Relaxed crystal structures

AlReCl8 (Cmcm), relaxed in r2SCAN+rVV10:
{"group": "Cmcm", "cell": {"a": 7.799, "b": 16.682, "c": 7.925}, "sites": [["Al", "4c", 0, 0.183, 0.25], ["Re", "4c", 0, 0.3875, 0.25], ["Cl", "8f", 0, 0.1164, 0.0263], ["Cl", "8f", 0, 0.3663, 0.5318], ["Cl", "8g", 0.2128, 0.2719, 0.25], ["Cl", "8g", 0.2088, 0.478, 0.25]]}

MoCl3 (C2/m), relaxed in r2SCAN+rVV10:
{"group": "C2/m", "cell": {"a": 6.013, "b": 10.395, "c": 6.247, "beta": 108.38}, "sites": [["Mo", "4g", 0, 0.1661, 0], ["Cl", "4i", 0.2411, 0, 0.2429], ["Cl", "8j", 0.2477, 0.331, 0.2406]]}

AlMoCl6 (C2/m), relaxed in r2SCAN+rVV10:
{"group": "C2/m", "cell": {"a": 5.962, "b": 10.289, "c": 12.389, "beta": 108.48}, "sites": [["Mo", "4g", 0, 0.1646, 0], ["Al", "4h", 0, 0.1669, 0.5], ["Cl", "4i", 0.2451, 0, 0.1252], ["Cl", "8j", 0.2469, 0.3321, 0.1215], ["Cl", "4i", 0.2153, 0, 0.6128], ["Cl", "8j", 0.2533, 0.321, 0.6124]]}
